Relaxed structures: Pnma LaFeO3(100) on Fm-3m CsH(110)

2 cells of LaFeO3(100) on 3 of CsH(110), with [010] along [1-1-2]; the film is strained by −1.1% and −1.2% in the plane and +0.9% along its normal. The learned potential PET-MAD placed the film on the substrate, for up to three pairs of terminations. DFT then relaxed up to 6 Å on each side of the interface, with the rest of the substrate held and the rest of the film rigid, and the same atoms of each slab alone.

The interface (27 Cs, 28 Fe, 27 H, 28 La and 84 O atoms), relaxed in r2SCAN+rVV10:
194
Lattice="4.4652 6.3147 0 -8.9303 6.3147 0 0 0 51.2" pbc="T T F"
Cs -4.468 6.313 6.69
Cs -0.002 6.313 6.69
Cs 4.463 6.313 6.69
H 0 3.155 6.88
H -4.465 9.47 6.88
H 0 9.47 6.88
H -6.703 6.315 8.787
H -2.238 6.315 8.787
H 2.228 6.315 8.787
Cs -2.225 3.164 8.919
Cs -6.69 9.479 8.919
Cs -2.225 9.479 8.919
Cs 0 0 11.158
H -4.465 3.157 11.158
H 0 3.157 11.158
Cs -4.465 6.315 11.158
Cs 0 6.315 11.158
H -4.465 9.472 11.158
Cs -2.233 3.157 13.391
Cs 2.233 3.157 13.391
H -6.698 6.315 13.391
H -2.233 6.315 13.391
H 2.233 6.315 13.391
Cs -2.233 9.472 13.391
Cs 0 0 15.623
H -4.465 3.157 15.623
H 0 3.157 15.623
Cs -4.465 6.315 15.623
Cs 0 6.315 15.623
H -4.465 9.472 15.623
Cs -2.233 3.157 17.856
Cs 2.233 3.157 17.856
H -6.698 6.315 17.856
H -2.233 6.315 17.856
H 2.233 6.315 17.856
Cs -2.233 9.472 17.856
Cs -4.427 6.215 19.858
Cs 0.058 6.186 20.019
H 0.041 9.349 20.02
Cs -0.104 0.167 20.075
H -4.577 9.573 20.262
H -0.139 3.203 20.658
H -6.518 6.521 21.767
H -2.313 6.318 21.898
Cs -2.142 9.295 21.964
H 2.183 6.234 22.359
Cs 2.169 3.12 22.835
Cs -2.909 2.896 23.071
Cs -3.865 12.04 23.808
Cs -0.438 5.541 23.894
Cs -4.397 6.796 23.862
H -5.598 4.303 24.2
H -3.204 9.472 25.292
H -1.105 2.722 25.415
O -3.184 4.754 25.713
O -7.584 7.82 25.73
O 3.206 4.547 25.766
O -1.098 7.565 25.764
La -0.857 9.877 26.436
Fe -1.954 3.671 26.726
O -4.919 8.045 26.704
Fe -4.263 9.894 26.672
O -0.425 4.988 26.756
La 3.746 6.777 26.878
Fe -6.421 6.877 26.903
O 1.201 8.489 26.93
O -3.218 11.646 26.871
La 1.473 3.569 27.037
Fe 0.199 6.811 26.974
La -2.952 6.716 27.11
O -5.236 5.585 27.934
O 1.757 6.087 28.016
O -2.671 9.212 28.003
O -0.784 2.511 28.084
O -5.227 10.329 28.438
O -2.658 4.499 28.474
O -0.776 7.18 28.54
O -7.155 7.649 28.475
La -2.939 11.377 29.37
La 1.491 8.351 29.453
O 1.164 3.806 29.593
Fe -4.146 5.161 29.611
Fe 2.58 5.167 29.638
O 4.026 6.511 29.614
O -3.336 6.971 29.585
Fe -1.903 8.346 29.645
Fe 0.339 2.016 29.671
O -0.48 9.694 29.767
La -0.806 5.155 29.858
La -5.265 8.36 29.856
O -5.569 5.83 30.834
O -1.082 2.642 30.884
O 1.513 6.309 30.865
O -2.998 9.439 30.867
O -2.99 4.723 31.228
O -1.075 7.402 31.229
O -7.455 7.88 31.228
O -5.54 10.559 31.229
La 3.634 6.783 32.283
La -0.831 9.94 32.283
O -0.514 4.967 32.377
O -4.979 8.125 32.377
Fe -1.909 3.6 32.453
Fe -6.374 6.757 32.453
Fe 0.323 6.758 32.453
O 1.162 8.546 32.526
Fe -4.142 9.915 32.453
O -3.303 11.704 32.526
La 1.48 3.577 32.621
La -2.985 6.734 32.621
O -0.825 2.479 33.673
O -5.29 5.636 33.673
O 1.725 6.11 33.669
O -2.74 9.268 33.669
O -2.739 4.531 34.031
O -0.827 7.214 34.025
O -7.204 7.688 34.031
O -5.292 10.372 34.025
La 1.481 8.312 35.083
La -2.984 11.469 35.083
Fe 0.323 2.021 35.248
O 1.162 3.811 35.173
Fe -4.142 5.178 35.248
Fe 2.557 5.179 35.246
O -3.303 6.968 35.173
Fe -1.908 8.336 35.246
O 3.952 6.546 35.323
O -0.513 9.703 35.323
La -0.832 5.205 35.418
La -5.297 8.362 35.418
O -1.078 2.669 36.468
O -5.543 5.827 36.468
O 1.479 6.3 36.474
O -2.986 9.457 36.474
O -2.99 4.723 36.821
O -1.075 7.402 36.822
O -7.455 7.88 36.821
O -5.54 10.559 36.822
La 3.634 6.783 37.876
La -0.831 9.94 37.876
Fe -1.909 3.6 38.046
O -0.514 4.967 37.97
Fe -6.374 6.757 38.046
Fe 0.323 6.758 38.046
O -4.979 8.125 37.97
Fe -4.142 9.915 38.046
O 1.162 8.546 38.119
O -3.303 11.704 38.119
La 1.48 3.577 38.214
La -2.985 6.734 38.214
O -0.825 2.479 39.266
O -5.29 5.636 39.266
O 1.725 6.11 39.262
O -2.74 9.268 39.262
O -2.741 4.537 39.599
O -0.839 7.237 39.591
O -7.206 7.695 39.599
O -5.305 10.395 39.591
La 1.453 8.331 40.624
La -3.012 11.488 40.624
Fe 0.32 2.006 40.83
O 1.17 3.793 40.834
Fe -4.145 5.163 40.83
Fe 2.569 5.189 40.831
O -3.295 6.95 40.834
Fe -1.896 8.346 40.831
O 3.958 6.554 40.862
O -0.507 9.711 40.862
La -0.864 5.233 41.017
La -5.329 8.39 41.017
O -1.107 2.731 41.923
O -5.572 5.888 41.923
O 1.412 6.294 41.921
O -3.053 9.451 41.921
O -3.028 4.66 42.454
O -1.05 7.457 42.452
O -7.494 7.818 42.454
O -5.515 10.614 42.452
Fe -1.836 3.459 43.524
Fe -6.302 6.616 43.524
Fe 0.482 6.738 43.524
La 3.632 6.789 43.489
Fe -3.983 9.895 43.524
La -0.833 9.946 43.489
O -0.678 5.097 43.57
O -5.143 8.255 43.57
La 1.327 3.681 43.744
La -3.138 6.838 43.744
O 1.118 8.566 43.724
O -3.347 11.723 43.724
O -0.552 2.536 44.57
O -5.017 5.693 44.57
O 1.779 5.83 44.57
O -2.687 8.987 44.57

The strained slab of Pnma LaFeO3(100) alone (28 Fe, 28 La and 84 O atoms), relaxed in r2SCAN+rVV10:
140
Lattice="4.4652 6.3147 0 -8.9303 6.3147 0 0 0 32" pbc="T T F"
O -3.29 4.672 6.665
O -1.151 7.699 6.665
O -7.755 7.829 6.665
O -5.616 10.857 6.664
O -0.464 4.944 7.434
O -4.929 8.101 7.434
La 3.771 6.686 7.474
La -0.693 9.842 7.476
Fe -1.964 3.729 7.647
Fe 0.179 6.763 7.646
Fe -6.43 6.887 7.648
O 1.352 8.394 7.636
Fe -4.286 9.921 7.647
O -3.115 11.553 7.638
La 1.471 3.575 7.747
La -2.995 6.732 7.746
O -0.75 2.505 8.765
O -5.216 5.663 8.766
O 1.74 6.027 8.768
O -2.725 9.185 8.768
O -2.655 4.452 9.282
O -0.732 7.172 9.281
O -7.12 7.61 9.282
O -5.198 10.328 9.281
La 1.531 8.266 10.19
La -2.935 11.424 10.19
Fe 0.344 2.013 10.391
O 1.164 3.794 10.361
Fe -4.121 5.17 10.39
Fe 2.57 5.158 10.389
O 4.006 6.519 10.406
O -3.3 6.95 10.36
Fe -1.895 8.316 10.389
O -0.459 9.676 10.406
La -0.783 5.167 10.628
La -5.247 8.324 10.628
O -1.073 2.635 11.623
O -5.538 5.793 11.623
O 1.514 6.28 11.63
O -2.951 9.437 11.63
O -2.974 4.71 11.979
O -1.059 7.388 11.979
O -7.439 7.867 11.979
O -5.524 10.546 11.979
La 3.65 6.77 13.034
La -0.815 9.927 13.034
O -0.497 4.954 13.128
O -4.963 8.111 13.128
Fe -1.892 3.587 13.204
Fe -6.357 6.744 13.204
Fe 0.34 6.744 13.204
Fe -4.126 9.902 13.204
O 1.179 8.533 13.277
O -3.286 11.691 13.277
La 1.497 3.563 13.372
La -2.968 6.721 13.372
O -0.808 2.466 14.423
O -5.273 5.623 14.423
O 1.742 6.097 14.42
O -2.723 9.254 14.42
O -2.722 4.517 14.782
O -0.81 7.201 14.776
O -7.188 7.675 14.782
O -5.276 10.358 14.776
La 1.497 8.298 15.834
La -2.968 11.455 15.834
O 1.179 3.797 15.923
O -3.286 6.954 15.923
Fe 0.34 2.008 15.999
Fe -4.125 5.165 15.999
Fe 2.573 5.165 15.997
Fe -1.892 8.323 15.997
O 3.968 6.533 16.074
O -0.497 9.69 16.074
La -0.815 5.192 16.169
La -5.28 8.349 16.169
O -1.062 2.656 17.219
O -5.527 5.813 17.219
O 1.495 6.287 17.225
O -2.97 9.444 17.225
O -2.974 4.71 17.572
O -1.059 7.388 17.572
O -7.439 7.867 17.572
O -5.524 10.546 17.572
La 3.65 6.77 18.627
La -0.815 9.927 18.627
O -0.497 4.954 18.721
O -4.963 8.111 18.721
Fe -1.892 3.587 18.797
Fe -6.357 6.744 18.797
Fe 0.34 6.744 18.796
Fe -4.126 9.902 18.796
O 1.179 8.533 18.87
O -3.286 11.691 18.87
La 1.497 3.563 18.965
La -2.968 6.721 18.965
O -0.808 2.466 20.016
O -5.273 5.623 20.016
O 1.742 6.097 20.013
O -2.723 9.254 20.013
O -2.724 4.524 20.35
O -0.823 7.224 20.342
O -7.189 7.681 20.35
O -5.288 10.381 20.342
La 1.47 8.318 21.375
La -2.995 11.475 21.375
Fe 0.337 1.993 21.581
O 1.187 3.78 21.585
Fe -4.128 5.15 21.581
Fe 2.585 5.176 21.582
O 3.974 6.54 21.612
O -3.278 6.937 21.585
Fe -1.88 8.333 21.582
O -0.491 9.697 21.612
La -0.848 5.22 21.768
La -5.313 8.377 21.768
O -1.091 2.718 22.674
O -5.556 5.875 22.674
O 1.429 6.28 22.672
O -3.036 9.438 22.672
O -3.012 4.647 23.205
O -1.033 7.443 23.203
O -7.477 7.804 23.205
O -5.498 10.601 23.203
La 3.648 6.776 24.24
La -0.817 9.933 24.24
Fe -1.82 3.446 24.275
O -0.661 5.084 24.321
Fe -6.285 6.603 24.275
Fe 0.498 6.724 24.274
O -5.126 8.241 24.321
Fe -3.967 9.882 24.274
La 1.344 3.668 24.495
La -3.121 6.825 24.495
O 1.134 8.552 24.475
O -3.331 11.71 24.475
O -0.536 2.522 25.321
O -5.001 5.679 25.321
O 1.795 5.816 25.321
O -2.67 8.974 25.321

The interface (27 Cs, 28 Fe, 27 H, 28 La and 84 O atoms), relaxed in r2SCAN+rVV10:
194
Lattice="4.4652 6.3147 0 -8.9303 6.3147 0 0 0 51.2" pbc="T T F"
Cs -4.468 6.313 6.676
Cs -0.002 6.313 6.676
Cs 4.463 6.313 6.676
H 0 3.155 6.865
H -4.465 9.47 6.865
H 0 9.47 6.865
H -6.703 6.315 8.773
H -2.238 6.315 8.773
H 2.228 6.315 8.773
Cs -2.225 3.164 8.905
Cs -6.69 9.479 8.905
Cs -2.225 9.479 8.905
Cs 0 0 11.144
H -4.465 3.157 11.144
H 0 3.157 11.144
Cs -4.465 6.315 11.144
Cs 0 6.315 11.144
H -4.465 9.472 11.144
Cs -2.233 3.157 13.376
Cs 2.233 3.157 13.376
H -6.698 6.315 13.376
H -2.233 6.315 13.376
H 2.233 6.315 13.376
Cs -2.233 9.472 13.376
Cs 0 0 15.609
H -4.465 3.157 15.609
H 0 3.157 15.609
Cs -4.465 6.315 15.609
Cs 0 6.315 15.609
H -4.465 9.472 15.609
Cs -2.233 3.157 17.841
Cs 2.233 3.157 17.841
H -6.698 6.315 17.841
H -2.233 6.315 17.841
H 2.233 6.315 17.841
Cs -2.233 9.472 17.841
Cs -8.91 6.308 19.876
Cs -4.451 6.341 19.931
Cs -0.058 6.393 19.954
H -4.448 3.209 20.167
H 0.062 3.138 20.295
H -4.487 9.521 20.385
H 2.158 6.254 21.881
H -6.584 6.391 22.01
H -2.313 6.422 22
Cs 2.203 3.2 22.528
Cs -2.302 3.278 22.616
Cs -2.04 9.546 22.813
Cs -0.054 0.074 23.64
Cs -0.101 6.056 23.916
Cs -4.394 6.762 24.021
H 0.266 8.814 24.425
H -4.279 10.204 25.198
H -0.246 2.998 25.284
O -2.707 4.646 25.627
O -7.095 7.542 25.709
O -2.092 8.457 25.724
O 2.381 5.512 25.756
La -4.492 3.344 26.626
Fe -1.323 3.62 26.591
O -6.397 4.817 26.626
Fe -3.317 9.64 26.627
O -2.159 1.773 26.839
O -0.276 5.243 26.85
La 2.261 3.423 26.873
Fe 1.192 6.457 26.917
Fe -5.856 6.65 26.891
O -4.698 8.202 26.927
La -0.114 0.444 26.989
La -2.316 6.592 27.096
O -4.484 10.867 27.931
O -0.072 7.671 27.966
O 0.13 2.789 28.156
O -2.38 4.015 28.246
O -4.449 5.927 28.26
O -6.97 7.016 28.327
O 1.894 5.699 28.491
O -2.568 8.911 28.459
La -2.35 1.884 29.464
La -6.771 4.897 29.472
O -6.401 9.477 29.48
O -0.387 0.479 29.639
Fe -3.397 4.952 29.622
Fe 3.306 4.952 29.624
O -1.988 6.359 29.577
Fe -1.158 8.131 29.621
Fe 1.099 1.831 29.658
O -4.772 3.571 29.735
La -0.074 4.896 29.709
La -4.474 8.064 29.722
O 0.257 7.446 30.821
O -4.217 10.622 30.822
O -2.311 3.855 30.894
O -6.817 6.996 30.91
O 0.262 2.728 31.188
O 2.149 5.427 31.188
O -4.203 5.886 31.188
O -2.316 8.584 31.188
La -0.004 0.188 32.243
La -4.469 3.345 32.243
O -0.333 5.144 32.337
O -4.798 8.302 32.337
Fe -1.157 3.373 32.413
Fe -5.622 6.531 32.413
Fe 1.076 6.53 32.412
Fe -3.389 9.687 32.412
O -1.982 1.603 32.486
O -6.447 4.76 32.486
La 2.156 3.404 32.58
La -2.309 6.561 32.58
O -2.575 4.022 33.632
O -7.041 7.179 33.632
O -0.002 7.636 33.629
O -4.467 10.794 33.629
O -0.003 2.901 33.991
O 1.89 5.598 33.984
O -4.468 6.058 33.991
O -2.575 8.755 33.984
La -2.31 1.825 35.042
La -6.775 4.982 35.042
O -1.982 6.339 35.132
O -6.448 9.496 35.132
Fe 1.075 1.794 35.208
Fe -3.39 4.952 35.208
Fe 3.308 4.952 35.206
Fe -1.157 8.11 35.206
O -0.333 0.409 35.282
O -4.798 3.566 35.282
La -0.003 4.924 35.377
La -4.468 8.081 35.377
O -2.311 3.846 36.428
O -6.777 7.004 36.428
O 0.259 7.467 36.434
O -4.206 10.624 36.434
O 0.262 2.728 36.781
O 2.149 5.427 36.781
O -4.203 5.886 36.781
O -2.316 8.584 36.781
La -0.004 0.188 37.836
La -4.469 3.345 37.836
O -0.333 5.144 37.93
O -4.798 8.302 37.93
Fe -1.157 3.373 38.006
Fe -5.622 6.531 38.006
Fe 1.076 6.53 38.005
Fe -3.389 9.687 38.005
O -1.982 1.603 38.079
O -6.447 4.76 38.079
La 2.156 3.404 38.173
La -2.309 6.561 38.173
O -2.575 4.022 39.225
O -7.041 7.179 39.225
O -0.002 7.636 39.222
O -4.467 10.794 39.222
O 0.033 2.88 39.439
O -4.433 6.037 39.439
O 1.896 5.606 39.574
O -2.57 8.763 39.574
La -2.269 1.866 40.69
La -6.734 5.024 40.69
Fe 3.311 4.952 40.75
Fe -1.154 8.11 40.75
O -0.366 0.382 40.838
Fe 1.034 1.768 40.755
O -4.831 3.539 40.838
Fe -3.431 4.925 40.755
O -2.034 6.354 40.767
O -6.499 9.511 40.767
La -0.03 4.923 40.888
La -4.495 8.081 40.888
O 0.223 7.332 41.858
O -4.242 10.489 41.858
O -0.025 2.785 41.969
O -4.49 5.942 41.969
O -2.454 4.009 42.191
O -6.919 7.166 42.191
O 2.147 5.473 42.516
O -2.318 8.63 42.516
La -0.061 0.149 43.484
La 2.219 3.237 43.547
La -4.526 3.306 43.484
La -2.246 6.394 43.547
Fe 0.922 6.633 43.495
Fe -3.543 9.79 43.495
O -2.137 1.683 43.592
Fe -0.92 3.143 43.57
O -6.602 4.84 43.592
O -0.295 4.945 43.614
Fe -5.385 6.3 43.57
O -4.76 8.102 43.614
O -0.342 7.547 44.521
O -4.808 10.704 44.521
O 0.421 2.227 44.573
O -4.044 5.384 44.573

The strained slab of Pnma LaFeO3(100) alone (28 Fe, 28 La and 84 O atoms), relaxed in r2SCAN+rVV10:
140
Lattice="4.4652 6.3147 0 -8.9303 6.3147 0 0 0 32" pbc="T T F"
O -2.735 4.514 6.621
O -7.2 7.671 6.621
O 2.534 5.487 6.676
O -1.931 8.644 6.676
La -0.075 0.351 7.642
O -2.088 1.773 7.589
La -4.54 3.509 7.642
Fe -1.374 3.586 7.593
O -6.553 4.93 7.589
O -0.195 5.13 7.574
Fe 1.217 6.441 7.644
Fe -5.84 6.743 7.593
O -4.661 8.287 7.574
Fe -3.248 9.599 7.644
La 2.224 3.442 7.704
La -2.241 6.6 7.704
O -0.05 7.65 8.731
O -4.515 10.808 8.731
O 0.119 2.768 8.929
O -4.346 5.926 8.929
O -2.315 3.972 9.179
O -6.78 7.13 9.179
O 1.872 5.742 9.312
O -2.593 8.9 9.312
La -2.322 1.821 10.293
La -6.788 4.978 10.293
O -1.972 6.358 10.345
O -6.437 9.516 10.345
O -0.333 0.449 10.433
Fe 1.09 1.834 10.432
O -4.798 3.606 10.433
Fe -3.376 4.992 10.432
Fe 3.299 4.961 10.415
Fe -1.167 8.119 10.415
La -0.059 4.906 10.515
La -4.524 8.064 10.515
O 0.243 7.475 11.62
O -4.223 10.632 11.62
O -2.371 3.856 11.734
O -6.836 7.013 11.734
O 0.248 2.739 11.981
O 2.135 5.438 11.981
O -4.217 5.897 11.981
O -2.33 8.595 11.981
La -0.018 0.199 13.036
La -4.483 3.356 13.036
O -0.347 5.155 13.13
O -4.812 8.313 13.13
Fe -1.171 3.385 13.206
Fe -5.637 6.542 13.206
Fe 1.062 6.541 13.205
Fe -3.404 9.698 13.205
O -1.997 1.614 13.279
O -6.462 4.771 13.279
La 2.142 3.415 13.373
La -2.323 6.572 13.373
O -2.59 4.033 14.425
O -7.055 7.19 14.425
O -0.016 7.647 14.422
O -4.481 10.805 14.422
O -0.017 2.912 14.784
O 1.876 5.609 14.777
O -4.482 6.069 14.784
O -2.589 8.767 14.777
La -2.324 1.836 15.835
La -6.79 4.993 15.835
O -1.997 6.35 15.925
O -6.462 9.507 15.925
Fe 1.061 1.805 16.001
Fe -3.404 4.963 16.001
Fe 3.294 4.964 15.999
Fe -1.171 8.121 15.999
O -0.348 0.42 16.076
O -4.813 3.577 16.076
La -0.017 4.935 16.171
La -4.482 8.092 16.171
O -2.326 3.857 17.221
O -6.791 7.015 17.221
O 0.245 7.478 17.227
O -4.22 10.636 17.227
O 0.248 2.739 17.574
O 2.135 5.438 17.574
O -4.217 5.897 17.574
O -2.33 8.595 17.574
La -0.018 0.199 18.629
La -4.483 3.356 18.629
O -0.347 5.155 18.723
O -4.812 8.313 18.723
Fe -1.171 3.385 18.799
Fe -5.637 6.542 18.799
Fe 1.062 6.541 18.798
Fe -3.404 9.698 18.798
O -1.997 1.614 18.872
O -6.462 4.771 18.872
La 2.142 3.415 18.966
La -2.323 6.572 18.966
O -2.59 4.033 20.018
O -7.055 7.19 20.018
O -0.016 7.647 20.015
O -4.481 10.805 20.015
O 0.018 2.891 20.233
O -4.447 6.048 20.233
O 1.881 5.617 20.367
O -2.584 8.774 20.367
Fe 1.02 1.779 21.549
La -2.284 1.877 21.483
Fe -3.445 4.936 21.549
La -6.749 5.035 21.483
Fe 3.297 4.964 21.543
Fe -1.169 8.121 21.543
O -0.38 0.393 21.631
O -4.845 3.551 21.631
O -2.049 6.365 21.56
O -6.514 9.522 21.56
La -0.044 4.934 21.681
La -4.509 8.092 21.681
O 0.209 7.343 22.651
O -4.256 10.501 22.651
O -0.039 2.796 22.762
O -4.504 5.953 22.762
O -2.469 4.02 22.984
O -6.934 7.177 22.984
O 2.133 5.484 23.309
O -2.333 8.641 23.309
La -0.075 0.16 24.277
La 2.205 3.248 24.34
La -4.541 3.317 24.277
La -2.26 6.405 24.34
Fe 0.908 6.644 24.288
Fe -3.557 9.802 24.288
O -2.151 1.694 24.385
Fe -0.934 3.154 24.363
O -6.616 4.852 24.385
O -0.309 4.956 24.407
Fe -5.399 6.311 24.363
O -4.774 8.113 24.407
O -0.357 7.558 25.314
O -4.822 10.715 25.314
O 0.407 2.238 25.366
O -4.058 5.395 25.366
